Relaxed structures from a DFT study of Ru on Si's site in SiGe (F-43m)

They can include metastable forms and reference structures, such as a clean host or a free molecule. Learned potentials proposed many of the starting structures, and made any amorphous part.

A periodic cell (Ge128RuSi127), relaxed in HSE06:
256
Lattice="-11.1025 11.1025 11.1025 11.1025 -11.1025 11.1025 11.1025 11.1025 -11.1025" pbc="T T T"
Si 9.714 9.714 -9.714
Ge 8.326 8.328 -8.326
Si 9.713 6.941 -6.938
Si 6.937 9.715 -6.938
Ge 8.326 5.551 -5.551
Ge 11.101 8.328 -5.55
Ge 8.325 11.102 -5.55
Ge 5.551 13.879 -5.552
Ge 5.55 8.327 -5.55
Si 4.162 4.164 -4.162
Si 9.713 4.164 -4.162
Si 6.938 6.939 -4.163
Si 12.487 6.938 -4.164
Si 4.161 9.716 -4.162
Si 9.713 9.715 -4.162
Si 6.938 12.492 -4.162
Si 4.164 15.267 -4.165
Ge 2.774 2.776 -2.775
Ge 8.326 2.776 -2.775
Ge 13.877 2.775 -2.776
Ge 5.55 5.552 -2.775
Ge 11.101 5.552 -2.775
Ge 2.775 8.328 -2.774
Ge 8.325 8.327 -2.775
Ge 5.549 11.102 -2.774
Ge 2.777 13.88 -2.778
Si 4.163 1.388 -1.388
Si 9.714 1.388 -1.388
Si 15.265 1.387 -1.388
Si 1.387 4.164 -1.388
Si 6.937 4.164 -1.387
Si 12.489 4.163 -1.388
Si 18.04 4.163 -1.388
Si 4.161 6.94 -1.386
Si 9.713 6.94 -1.387
Si 15.265 6.938 -1.388
Si 6.937 9.716 -1.386
Si 4.16 12.498 -1.385
Si 1.395 15.263 -1.385
Ge 2.775 -0.001 0
Ge 8.326 0 0
Ge 13.878 0 0
Ge 19.429 0 0.001
Ge -0.001 2.776 0
Ge 5.55 2.776 0.001
Ge 11.101 2.776 0
Ge 16.653 2.775 0
Ge 2.774 5.552 0.001
Ge 8.325 5.552 0
Ge 13.877 5.551 0
Ge 5.549 8.328 0
Ge 11.102 8.327 0.001
Ge 2.759 11.118 0.016
Ge 8.326 11.103 0.001
Ge 0.015 13.862 0.016
Ge 5.553 13.88 -0.002
Ge 2.777 16.656 -0.002
Ge 0 19.429 0.001
Si 4.163 -1.388 1.388
Si 9.714 -1.388 1.387
Si 15.266 -1.388 1.389
Si 1.387 1.388 1.388
Si 6.938 1.388 1.388
Si 12.49 1.388 1.388
Si 18.041 1.388 1.388
Si -1.389 4.164 1.388
Si 4.163 4.164 1.388
Si 9.714 4.164 1.389
Si 15.266 4.164 1.387
Si 1.387 6.94 1.388
Si 6.937 6.94 1.39
Si 12.49 6.939 1.388
Si 4.16 9.717 1.396
Si 9.714 9.715 1.388
Ru 1.387 12.49 1.388
Si 6.937 12.49 1.388
Si -1.386 15.263 1.396
Si 4.16 15.263 1.38
Si 1.387 18.04 1.388
Ge 2.774 -2.776 2.775
Ge 8.325 -2.777 2.776
Ge 13.877 -2.775 2.776
Ge -0.001 -0.001 2.776
Ge 5.55 0 2.775
Ge 11.101 0 2.776
Ge 16.653 0 2.776
Ge -2.776 2.776 2.775
Ge 2.775 2.776 2.776
Ge 8.326 2.775 2.776
Ge 13.878 2.776 2.776
Ge 0 5.552 2.775
Ge 5.551 5.55 2.777
Ge 11.102 5.551 2.776
Ge -2.775 8.328 2.776
Ge 2.777 8.324 2.778
Ge 8.327 8.326 2.777
Ge 0.015 11.118 2.76
Ge 5.553 11.101 2.778
Ge -2.779 13.88 2.778
Ge 2.759 13.862 2.76
Ge -0.003 16.656 2.778
Ge 5.549 16.652 2.776
Si 9.713 -4.165 4.163
Si 15.264 -4.162 4.164
Si 1.387 -1.388 4.164
Si 6.937 -1.389 4.163
Si 12.489 -1.388 4.164
Si -1.389 1.388 4.164
Si 4.163 1.387 4.164
Si 9.714 1.388 4.164
Si 15.265 1.388 4.164
Si -4.163 4.164 4.163
Si 1.387 4.164 4.164
Si 6.939 4.163 4.164
Si 12.49 4.163 4.164
Si -1.387 6.94 4.162
Si 4.164 6.937 4.165
Si 9.715 6.938 4.164
Si -4.163 9.716 4.162
Si 1.395 9.717 4.161
Si 6.94 9.714 4.165
Si -1.386 12.498 4.161
Si 4.16 12.482 4.161
Si -4.166 15.267 4.165
Si 1.379 15.263 4.161
Si 6.937 15.264 4.162
Si 4.161 18.04 4.162
Ge -0.001 8.328 5.55
Ge -2.775 11.102 5.55
Ge 5.549 13.878 5.55
Ge 2.775 16.652 5.55
Ge 8.325 -5.552 5.551
Ge 13.877 -5.551 5.552
Ge 5.55 -2.777 5.551
Ge 11.101 -2.776 5.551
Ge 2.774 0 5.551
Ge 8.326 -0.001 5.551
Ge 13.877 0.001 5.552
Ge 0 2.776 5.551
Ge 5.551 2.776 5.552
Ge 11.103 2.775 5.552
Ge -2.776 5.552 5.551
Ge 2.776 5.55 5.552
Ge 8.327 5.551 5.553
Ge 13.878 5.552 5.551
Ge -5.551 8.327 5.551
Ge 5.551 8.327 5.552
Ge 11.102 8.326 5.552
Ge 2.777 11.101 5.554
Ge 8.327 11.101 5.552
Ge -5.553 13.879 5.552
Ge -0.003 13.88 5.554
Si 9.713 -6.94 6.938
Si 6.938 -4.164 6.939
Si 12.487 -4.163 6.94
Si 4.162 -1.389 6.938
Si 9.713 -1.389 6.938
Si 1.387 1.388 6.939
Si 6.939 1.385 6.94
Si 12.49 1.388 6.941
Si -1.388 4.164 6.938
Si 4.163 4.163 6.94
Si 9.715 4.162 6.94
Si -4.164 6.939 6.939
Si 1.389 6.94 6.938
Si 6.939 6.939 6.94
Si 12.492 6.938 6.94
Si -6.939 9.715 6.938
Si -1.387 9.716 6.938
Si 4.164 9.714 6.941
Si 9.715 9.714 6.94
Si -4.163 12.492 6.938
Si 1.387 12.49 6.938
Si 6.938 12.488 6.938
Si 4.161 15.264 6.938
Ge 8.325 -8.327 8.326
Ge 5.55 -5.552 8.326
Ge 11.101 -5.552 8.326
Ge 2.775 -2.777 8.326
Ge 8.326 -2.776 8.327
Ge -0.001 0 8.327
Ge 5.55 -0.001 8.326
Ge 11.1 -0.002 8.325
Ge -2.776 2.776 8.326
Ge 2.775 2.775 8.327
Ge 8.328 2.776 8.328
Ge 11.102 5.55 8.328
Ge -5.552 5.551 8.327
Ge -0.001 5.552 8.326
Ge 5.552 5.551 8.328
Ge -8.327 8.328 8.326
Ge -2.776 8.327 8.326
Ge 2.776 8.326 8.328
Ge 8.327 8.326 8.328
Ge -5.551 11.102 8.326
Ge 0 11.103 8.327
Ge 5.551 11.101 8.328
Si 9.714 -9.715 9.714
Si 9.713 -4.165 9.714
Si 1.387 -1.388 9.714
Si 6.937 -1.389 9.714
Si 12.482 -1.385 9.717
Si -1.389 1.388 9.715
Si 4.163 1.388 9.715
Si 9.716 1.38 9.717
Si -4.163 4.164 9.714
Si 1.388 4.164 9.714
Si 6.94 4.162 9.716
Si -6.939 6.941 9.714
Si -1.388 6.94 9.714
Si 4.163 6.938 9.716
Si 9.715 6.938 9.716
Si -9.715 9.714 9.715
Si -4.163 9.715 9.714
Si 1.387 9.715 9.715
Si 6.939 9.714 9.716
Ge 8.326 -5.552 11.102
Ge 5.55 -2.776 11.102
Ge 11.1 -2.778 11.101
Ge 2.775 0 11.102
Ge 8.324 -0.002 11.101
Ge -0.001 2.776 11.102
Ge 5.551 2.775 11.104
Ge 8.328 5.55 11.103
Ge -2.776 5.552 11.102
Ge 2.775 5.551 11.103
Ge -5.551 8.328 11.102
Ge 0 8.327 11.103
Ge 5.551 8.326 11.103
Si 6.939 -4.163 12.488
Si 4.163 -1.388 12.49
Si 9.717 -1.385 12.483
Si 1.387 1.388 12.49
Si 6.94 1.388 12.49
Si -1.389 4.163 12.49
Si 4.163 4.163 12.491
Si -4.165 6.938 12.488
Si 1.387 6.939 12.491
Si 6.939 6.938 12.493
Ge 5.551 -5.55 13.878
Ge 2.775 -2.775 13.878
Ge -0.001 0 13.879
Ge 5.551 0.001 13.877
Ge -2.777 2.775 13.877
Ge 2.775 2.776 13.879
Ge -0.001 5.551 13.878
Ge 5.55 5.552 13.879
Si 4.163 -4.162 15.265
Si 1.388 -1.388 15.267
Si -1.389 1.387 15.266
Si 4.163 1.388 15.266
Si 1.387 4.164 15.267
Ge 2.775 0 16.654
Ge -0.001 2.775 16.654
Si 1.387 1.388 18.042
Ge 0 0 19.43

A periodic cell (Ge128RuSi127, charge -1, net moment 1 μB), relaxed in HSE06:
256
Lattice="-11.1025 11.1025 11.1025 11.1025 -11.1025 11.1025 11.1025 11.1025 -11.1025" pbc="T T T"
Ge 11.101 11.098 -8.326
Si 6.942 9.709 -6.938
Si 12.488 9.706 -6.941
Si 9.713 12.489 -6.938
Ge 11.1 8.316 -5.555
Ge 13.877 5.548 -5.548
Ge 5.549 8.329 -5.547
Ge 8.324 11.101 -5.548
Ge 5.552 13.88 -5.55
Si 4.164 4.165 -4.161
Si 15.273 4.164 -4.158
Si 6.94 6.938 -4.164
Si 12.492 6.937 -4.16
Si 4.161 9.717 -4.157
Si 9.714 9.709 -4.166
Si 6.933 12.489 -4.158
Si 4.159 15.261 -4.16
Ge 2.776 2.777 -2.773
Ge 8.325 2.777 -2.776
Ge 13.879 2.775 -2.776
Ge 5.548 5.558 -2.772
Ge 11.1 5.55 -2.775
Ge 2.766 8.341 -2.766
Ge 8.323 8.329 -2.774
Ge 13.876 8.326 -2.774
Ge 5.538 11.11 -2.763
Ge 11.101 11.1 -2.778
Ge 2.773 13.878 -2.77
Ge 5.55 16.649 -2.774
Ge 2.777 19.418 -2.771
Si 4.164 1.386 -1.388
Si 15.267 1.388 -1.387
Si 1.39 4.168 -1.385
Si 6.937 4.165 -1.388
Si 12.49 4.162 -1.388
Si 9.713 6.94 -1.388
Si 4.161 6.951 -1.385
Si 1.388 9.743 -1.369
Si 6.933 9.717 -1.385
Si 4.139 12.488 -1.363
Si 9.713 12.489 -1.39
Si 6.936 15.261 -1.384
Si 4.153 18.019 -1.377
Si 1.389 20.809 -1.385
Ge 13.878 0.001 0
Ge 19.433 -0.004 0.005
Ge 0.006 2.779 0.007
Ge 5.549 2.777 0
Ge 11.1 2.775 -0.001
Ge 16.656 2.775 0.002
Ge 13.877 5.549 0.001
Ge 2.773 5.562 0.002
Ge 8.324 5.554 0.001
Ge 5.542 8.341 0.01
Ge 11.101 8.327 0.001
Ge 8.323 11.105 0.001
Ge 5.546 13.878 0.003
Ge 2.767 16.618 0.009
Ge 0.002 19.418 0.003
Ge 2.703 11.167 0.073
Si 9.715 -1.387 1.388
Si 15.265 -1.387 1.389
Si 1.387 1.385 1.388
Si 6.936 1.386 1.387
Si 12.49 1.389 1.388
Si 18.044 1.386 1.39
Si -1.386 4.168 1.391
Si 4.16 4.168 1.386
Si 9.712 4.164 1.387
Si 15.267 4.164 1.389
Si 6.935 6.945 1.386
Si 12.49 6.939 1.388
Si 1.387 6.955 1.388
Si -1.37 9.743 1.39
Si 4.145 9.743 1.387
Si 9.713 9.716 1.387
Si 6.935 12.49 1.391
Ru 1.386 12.622 1.389
Si 4.16 15.242 1.413
Si 1.387 18.023 1.388
Si -1.386 20.809 1.39
Ge 0.071 11.165 2.705
Ge 8.328 -2.776 2.774
Ge 13.878 -2.775 2.777
Ge 5.547 -0.004 2.772
Ge 11.103 0.001 2.776
Ge 16.656 -0.002 2.777
Ge -2.774 2.777 2.776
Ge 2.769 2.779 2.769
Ge 8.324 2.775 2.775
Ge 13.88 2.775 2.777
Ge 11.103 5.549 2.776
Ge 0.001 5.562 2.774
Ge 5.549 5.556 2.774
Ge -2.767 8.341 2.767
Ge 2.778 8.342 2.779
Ge 8.328 8.327 2.776
Ge 5.553 11.102 2.786
Ge 2.839 13.81 2.839
Ge -2.771 13.878 2.773
Ge 0.008 16.618 2.768
Ge -2.772 19.418 2.778
Ge 2.773 19.418 2.774
Si 4.149 1.385 4.15
Si 1.386 9.742 4.147
Si -1.364 12.488 4.14
Si 9.717 -4.163 4.164
Si 15.266 -4.163 4.165
Si 6.937 -1.39 4.16
Si 12.491 -1.386 4.165
Si 9.713 1.388 4.163
Si 15.268 1.386 4.165
Si -4.162 4.165 4.165
Si 1.385 4.168 4.161
Si 6.934 4.165 4.159
Si 12.49 4.162 4.165
Si 4.16 6.945 4.161
Si 9.715 6.939 4.161
Si -1.386 6.951 4.162
Si -4.158 9.717 4.162
Si 6.943 9.715 4.165
Si 4.226 12.491 4.227
Si 1.412 15.242 4.161
Si -4.161 15.261 4.16
Si -1.378 18.019 4.154
Si 4.164 18.035 4.165
Ge 2.771 -0.004 5.548
Ge 8.321 -0.002 5.547
Ge -0.001 2.777 5.55
Ge 5.529 2.776 5.53
Ge -2.773 5.558 5.549
Ge 2.774 5.556 5.55
Ge 8.325 5.553 5.547
Ge 0.009 8.341 5.543
Ge 11.104 8.327 5.55
Ge -2.763 11.11 5.539
Ge 0.002 13.878 5.546
Ge 8.331 -5.55 5.554
Ge 13.877 -5.549 5.555
Ge 5.55 -2.778 5.551
Ge 11.102 -2.775 5.55
Ge 13.877 0.002 5.555
Ge 11.101 2.775 5.553
Ge 13.88 5.551 5.552
Ge -5.548 8.329 5.55
Ge 5.551 8.329 5.552
Ge 2.785 11.102 5.554
Ge 8.332 11.101 5.557
Ge -5.551 13.88 5.553
Ge 5.597 13.88 5.597
Ge -2.775 16.649 5.551
Si 9.72 -6.938 6.944
Si 6.94 -4.163 6.941
Si 12.492 -4.157 6.944
Si 4.16 -1.39 6.937
Si 9.713 -1.387 6.935
Si 1.386 1.386 6.937
Si 6.907 1.386 6.908
Si 12.487 1.388 6.944
Si -1.389 4.165 6.938
Si 4.158 4.165 6.935
Si 9.707 4.164 6.934
Si -4.165 6.937 6.941
Si 1.386 6.945 6.936
Si 6.937 6.939 6.938
Si 12.488 6.937 6.937
Si -6.939 9.709 6.943
Si -1.386 9.717 6.934
Si 4.164 9.715 6.944
Si 9.718 9.712 6.942
Si -4.158 12.489 6.934
Si 1.39 12.49 6.936
Si -1.384 15.261 6.937
Si 6.97 12.489 6.971
Ge 8.348 -8.326 8.349
Ge 5.553 -5.55 8.332
Ge 11.104 -5.546 8.33
Ge 8.326 -2.774 8.327
Ge 5.546 -0.002 8.322
Ge 11.092 0 8.325
Ge -2.777 2.777 8.326
Ge 2.774 2.775 8.325
Ge 8.281 2.777 8.282
Ge 11.103 5.548 8.324
Ge 0.001 5.554 8.325
Ge 5.546 5.553 8.326
Ge -2.775 8.328 8.324
Ge 2.775 8.327 8.329
Ge 8.328 8.324 8.328
Ge -5.549 11.101 8.325
Ge 0 11.105 8.324
Ge 5.556 11.101 8.333
Si 9.728 -9.717 9.729
Si 6.943 -6.938 9.72
Si 4.163 -4.163 9.718
Si 9.717 -4.157 9.718
Si 1.387 -1.387 9.716
Si 6.934 -1.387 9.714
Si 4.163 1.388 9.713
Si 9.651 1.388 9.652
Si 12.465 4.14 9.718
Si 1.387 4.164 9.713
Si 6.934 4.164 9.708
Si -1.389 6.939 9.714
Si 4.16 6.939 9.716
Si 9.713 6.933 9.714
Si -4.167 9.709 9.715
Si 1.386 9.716 9.714
Si 6.941 9.712 9.719
Si -1.39 12.489 9.714
Ge 11.039 2.709 11.039
Ge 8.329 -5.546 11.105
Ge 5.549 -2.775 11.103
Ge 11.099 -2.761 11.1
Ge 2.776 0.001 11.103
Ge 8.325 0 11.093
Ge -0.001 2.775 11.101
Ge 5.552 2.775 11.102
Ge 2.775 5.549 11.104
Ge 8.324 5.548 11.103
Ge -2.776 5.55 11.101
Ge -5.556 8.316 11.101
Ge 0 8.327 11.102
Ge 5.549 8.326 11.105
Ge -8.327 11.098 11.102
Ge -2.779 11.1 11.102
Si 6.943 -4.157 12.493
Si 4.164 -1.386 12.492
Si 1.388 1.389 12.491
Si 6.943 1.387 12.488
Si 9.717 4.14 12.466
Si -1.389 4.162 12.49
Si 4.164 4.162 12.491
Si -4.161 6.937 12.492
Si 1.388 6.939 12.491
Si 6.936 6.937 12.489
Si -6.941 9.706 12.489
Ge 5.554 -5.549 13.878
Ge 2.776 -2.775 13.878
Ge -0.001 0.001 13.878
Ge 5.554 0.002 13.878
Ge -2.777 2.775 13.88
Ge 2.776 2.775 13.881
Ge -5.549 5.548 13.878
Ge 0 5.549 13.878
Ge 5.551 5.55 13.881
Si 4.165 -4.163 15.267
Si 1.388 -1.387 15.266
Si -1.388 1.388 15.268
Si 4.165 1.386 15.269
Si -4.159 4.164 15.273
Si 1.388 4.164 15.268
Ge 2.777 -0.002 16.657
Ge 0.001 2.775 16.657
Si 1.389 1.387 18.045
Ge 0.004 -0.004 19.434

A periodic cell (Ge128RuSi127), relaxed in DD-r2SCAN (7.7% exact exchange):
256
Lattice="-11.077 11.077 11.077 11.077 -11.077 11.077 11.077 11.077 -11.077" pbc="T T T"
Si 9.692 9.692 -9.692
Ge 8.306 8.309 -8.307
Si 9.691 6.925 -6.922
Si 6.921 9.693 -6.922
Ge 8.307 5.539 -5.538
Ge 13.846 5.538 -5.539
Ge 5.537 8.308 -5.537
Ge 11.075 8.309 -5.538
Ge 8.307 11.077 -5.538
Ge 5.539 13.847 -5.539
Si 4.152 4.154 -4.153
Si 9.691 4.155 -4.152
Si 6.922 6.923 -4.153
Si 12.459 6.923 -4.154
Si 4.152 9.694 -4.152
Si 9.691 9.693 -4.153
Si 6.922 12.464 -4.153
Si 4.154 15.232 -4.155
Ge 2.768 2.769 -2.769
Ge 8.306 2.77 -2.768
Ge 13.845 2.768 -2.769
Ge 5.537 5.54 -2.768
Ge 11.075 5.539 -2.768
Ge 2.769 8.309 -2.768
Ge 8.306 8.308 -2.768
Ge 5.537 11.077 -2.768
Ge 2.771 13.848 -2.771
Si 4.154 1.385 -1.385
Si 9.692 1.385 -1.385
Si 15.23 1.384 -1.385
Si 1.384 4.154 -1.384
Si 6.922 4.154 -1.384
Si 12.461 4.154 -1.385
Si 17.999 4.153 -1.385
Si 4.152 6.924 -1.383
Si 9.691 6.924 -1.384
Si 15.23 6.922 -1.385
Si 6.921 9.694 -1.383
Si 4.151 12.469 -1.382
Si 1.391 15.229 -1.382
Ge 2.769 -0.001 0
Ge 8.307 0 0
Ge 13.846 0 0
Ge 19.385 0 0.001
Ge -0.001 2.77 0
Ge 5.538 2.769 0.001
Ge 11.076 2.77 0
Ge 16.615 2.769 0
Ge 2.768 5.539 0.001
Ge 8.307 5.539 0
Ge 13.845 5.538 0
Ge 5.537 8.309 0
Ge 11.076 8.308 0.001
Ge 2.754 11.092 0.015
Ge 8.307 11.078 0.001
Ge 0.014 13.831 0.015
Ge 5.54 13.848 -0.002
Ge 2.771 16.618 -0.002
Ge 0 19.384 0.001
Si 4.153 -1.385 1.385
Si 9.692 -1.385 1.384
Si 15.231 -1.385 1.386
Si 1.384 1.385 1.385
Si 6.923 1.385 1.385
Si 12.461 1.385 1.385
Si 18 1.385 1.385
Si -1.385 4.154 1.385
Si 4.153 4.154 1.385
Si 9.692 4.154 1.386
Si 15.231 4.154 1.384
Si 1.384 6.925 1.385
Si 6.922 6.923 1.387
Si 12.461 6.923 1.385
Si 4.151 9.694 1.392
Si 9.691 9.692 1.385
Ru 1.384 12.462 1.385
Si 6.921 12.462 1.385
Si -1.383 15.229 1.392
Si 4.151 15.229 1.378
Si 1.384 17.999 1.385
Ge 2.768 -2.77 2.769
Ge 8.307 -2.77 2.77
Ge 13.845 -2.769 2.77
Ge -0.001 -0.001 2.77
Ge 5.538 0 2.769
Ge 11.076 0 2.77
Ge 16.615 0 2.77
Ge -2.77 2.769 2.769
Ge 2.769 2.77 2.77
Ge 8.307 2.769 2.77
Ge 13.846 2.77 2.77
Ge 0 5.539 2.769
Ge 5.539 5.538 2.77
Ge 11.077 5.538 2.77
Ge -2.769 8.309 2.77
Ge 2.771 8.305 2.771
Ge 8.308 8.307 2.77
Ge 0.014 11.092 2.755
Ge 5.54 11.075 2.771
Ge -2.772 13.848 2.771
Ge 2.754 13.831 2.755
Ge -0.002 16.618 2.771
Si 9.691 -4.155 4.153
Si 15.23 -4.153 4.155
Si 1.384 -1.385 4.154
Si 6.922 -1.385 4.153
Si 12.461 -1.385 4.154
Si -1.385 1.385 4.154
Si 4.154 1.384 4.154
Si 9.692 1.384 4.154
Si 15.23 1.385 4.154
Si -4.153 4.154 4.153
Si 1.384 4.154 4.154
Si 6.924 4.153 4.155
Si 12.461 4.154 4.154
Si -1.384 6.924 4.153
Si 4.154 6.922 4.155
Si 9.693 6.922 4.155
Si -4.153 9.694 4.153
Si 1.391 9.694 4.152
Si 6.924 9.692 4.155
Si -1.383 12.469 4.152
Si 4.151 12.454 4.152
Si -4.156 15.232 4.155
Si 1.377 15.229 4.152
Si 6.921 15.23 4.153
Si 4.152 17.999 4.153
Ge 8.306 -5.539 5.538
Ge 13.846 -5.538 5.539
Ge 5.537 -2.77 5.538
Ge 11.075 -2.77 5.538
Ge 2.768 0 5.538
Ge 8.306 -0.001 5.538
Ge 13.845 0.001 5.539
Ge 0 2.769 5.538
Ge 5.539 2.769 5.539
Ge 11.077 2.768 5.539
Ge -2.769 5.54 5.538
Ge 2.77 5.538 5.539
Ge 8.308 5.538 5.54
Ge 13.847 5.539 5.538
Ge -5.538 8.308 5.538
Ge -0.001 8.309 5.538
Ge 5.538 8.308 5.539
Ge 11.076 8.307 5.539
Ge -2.769 11.077 5.538
Ge 2.771 11.075 5.541
Ge 8.308 11.076 5.539
Ge -5.54 13.847 5.539
Ge -0.002 13.848 5.541
Ge 5.537 13.846 5.538
Si 9.691 -6.924 6.922
Si 6.922 -4.154 6.923
Si 12.459 -4.154 6.924
Si 4.153 -1.385 6.922
Si 9.691 -1.386 6.922
Si 1.384 1.385 6.923
Si 6.923 1.382 6.924
Si 12.461 1.385 6.925
Si -1.384 4.154 6.922
Si 4.154 4.153 6.924
Si 9.693 4.153 6.925
Si -4.154 6.923 6.923
Si 1.386 6.923 6.923
Si 6.923 6.923 6.924
Si 12.463 6.923 6.924
Si -6.923 9.693 6.922
Si -1.384 9.694 6.922
Si 4.154 9.692 6.925
Si 9.693 9.692 6.924
Si -4.154 12.464 6.923
Si 1.384 12.462 6.922
Si 6.922 12.459 6.923
Si 4.152 15.23 6.922
Ge 8.307 -8.308 8.307
Ge 5.537 -5.539 8.307
Ge 11.075 -5.539 8.307
Ge 2.769 -2.77 8.307
Ge 8.307 -2.769 8.308
Ge -0.001 0.001 8.308
Ge 5.537 -0.001 8.307
Ge 11.075 -0.002 8.306
Ge -2.769 2.77 8.307
Ge 2.769 2.769 8.308
Ge 8.308 2.769 8.309
Ge -5.539 5.539 8.308
Ge -0.001 5.539 8.307
Ge 5.539 5.538 8.309
Ge 11.076 5.538 8.309
Ge -8.307 8.309 8.307
Ge -2.769 8.308 8.307
Ge 2.77 8.307 8.309
Ge 8.308 8.307 8.309
Ge -5.538 11.077 8.307
Ge 0 11.078 8.308
Ge 5.539 11.076 8.309
Si 9.692 -9.693 9.692
Si 9.691 -4.155 9.692
Si 1.383 -1.385 9.692
Si 6.921 -1.385 9.692
Si 12.454 -1.383 9.695
Si -1.386 1.385 9.693
Si 4.154 1.384 9.693
Si 9.694 1.377 9.695
Si -4.153 4.155 9.692
Si 1.385 4.154 9.692
Si 6.924 4.153 9.694
Si -6.923 6.925 9.692
Si -1.384 6.924 9.692
Si 4.154 6.922 9.693
Si 9.693 6.922 9.694
Si -9.693 9.692 9.693
Si -4.153 9.693 9.692
Si 1.384 9.692 9.692
Si 6.924 9.692 9.693
Ge 8.306 -5.539 11.076
Ge 5.537 -2.77 11.076
Ge 11.075 -2.772 11.075
Ge 2.769 0 11.077
Ge 8.305 -0.002 11.075
Ge -0.001 2.77 11.077
Ge 5.538 2.768 11.078
Ge -2.769 5.539 11.076
Ge 2.769 5.538 11.078
Ge 8.308 5.538 11.077
Ge -5.538 8.309 11.076
Ge 0 8.308 11.077
Ge 5.539 8.307 11.077
Si 6.923 -4.154 12.46
Si 4.154 -1.385 12.462
Si 9.694 -1.383 12.455
Si 1.384 1.385 12.462
Si 6.924 1.385 12.462
Si -1.386 4.154 12.462
Si 4.154 4.154 12.462
Si -4.155 6.923 12.46
Si 1.384 6.923 12.462
Si 6.923 6.923 12.464
Ge 5.539 -5.538 13.847
Ge 2.769 -2.769 13.846
Ge -0.001 0 13.847
Ge 5.538 0.001 13.846
Ge -2.77 2.768 13.846
Ge 2.769 2.77 13.847
Ge -5.54 5.538 13.847
Ge -0.001 5.538 13.846
Ge 5.537 5.539 13.847
Si 4.154 -4.153 15.23
Si 1.385 -1.385 15.231
Si -1.386 1.384 15.231
Si 4.154 1.385 15.231
Si 1.383 4.154 15.231
Ge 2.769 0.001 16.615
Ge -0.001 2.769 16.615
Si 1.384 1.385 18
Ge 0 0 19.385
